Crystal record: Ra2MgF6 (I4/mmm)

This crystal was modelled from Ba2MgF6 (I4/mmm; itself a constructed crystal) by replacing Ba by Ra.

The geometry is from r2SCAN (our DFT code, 540 eV cutoff) under symmetry constraints. Single-point runs followed with the hybrid HSE06 (our DFT code). Values from PBEsol (our DFT code) and the machine-learned potential PET-MAD-S 1.6 follow a separate relaxation.

Computing times, on virtual CPUs of a shared AMD EPYC server
Method | k-points | One run
r2SCAN (our DFT code) | 7×7×7 | 61 s on 1 CPU
PBEsol (our DFT code) | 7×7×7 | 56 s on 1 CPU
OFR2 (VASP) | 7×7×7 | not given
rSCAN (VASP) | 7×7×7 | not given
HSE06 (our DFT code) | 4×4×4 | 66 s on 2 CPUs
HISS (our DFT code) | 4×4×4 | 76 s on 2 CPUs
HSE06+BSE (VASP) | 5×5×5 | not given
PET-MAD-S 1.6 | n/a | under 1 s on 1 CPU
One run is the wall time to compute the 9-atom cell from scratch, at fixed geometry with those k-points, plus any analysis of its bands, orbitals and charges, which differs between methods. The time of a method with +BSE in its name includes its semilocal bands and screening, but not the run whose gap it borrows.

Spin-orbit coupling is left out of the properties listed below, though the crystal holds Ra.

Band gap (eV): r2SCAN gives 7.38, HSE06 gives 8.52, PBEsol gives 6.42
Formation energy (eV/atom): r2SCAN gives −4.008, PBEsol gives −3.700, PET-MAD-S 1.6 gives −4.062
Volume per atom (Å³): r2SCAN gives 15.76, PBEsol gives 15.50, PET-MAD-S 1.6 gives 16.59
Mean static permittivity: r2SCAN gives 11.3, PBEsol gives 13.7
Bulk modulus (GPa): PBEsol gives 63, PET-MAD-S 1.6 gives 58
Harmonic-mean electron mass (m_e): r2SCAN gives 0.419, PBEsol gives 0.401
Long-wavelength refractive index: r2SCAN gives 1.57, PBEsol gives 1.62
Shear modulus (GPa): PBEsol gives 33, PET-MAD-S 1.6 gives 25

In r2SCAN the gap is nearly direct; the valence edge is mainly F p; the conduction edge is mainly Ra s and F s. Excitons were added by the Bethe-Salpeter equation (HSE06+BSE, in VASP), on PBEsol bands moved rigidly to the gap of HSE06. The equation's k-mesh and limited bands can put its refractive index 5% off, or 10% near the absorption edge. HSE06's gap is often 1 to 3 eV too narrow in a wide-gap crystal, and about 1 eV in a thin film, which puts the excitons too low by as much, and an index up to 15% too high. In HSE06+BSE, the mean refractive index at 589 nm is 1.62.

At 0 K, r2SCAN finds no imaginary vibration at the zone centre.

The crystal is tetragonal, I4/mmm (No. 139), with a = 4.109 Å, c = 16.797 Å. Its sites are F 4c (0, 1/2, 0), 4d (0, 1/2, 1/4), 4e (0, 0, 0.1145); Mg 2a (0, 0, 0); Ra 4e (0, 0, 0.3517). Mg has 6 F at 1.92 to 2.05 Å.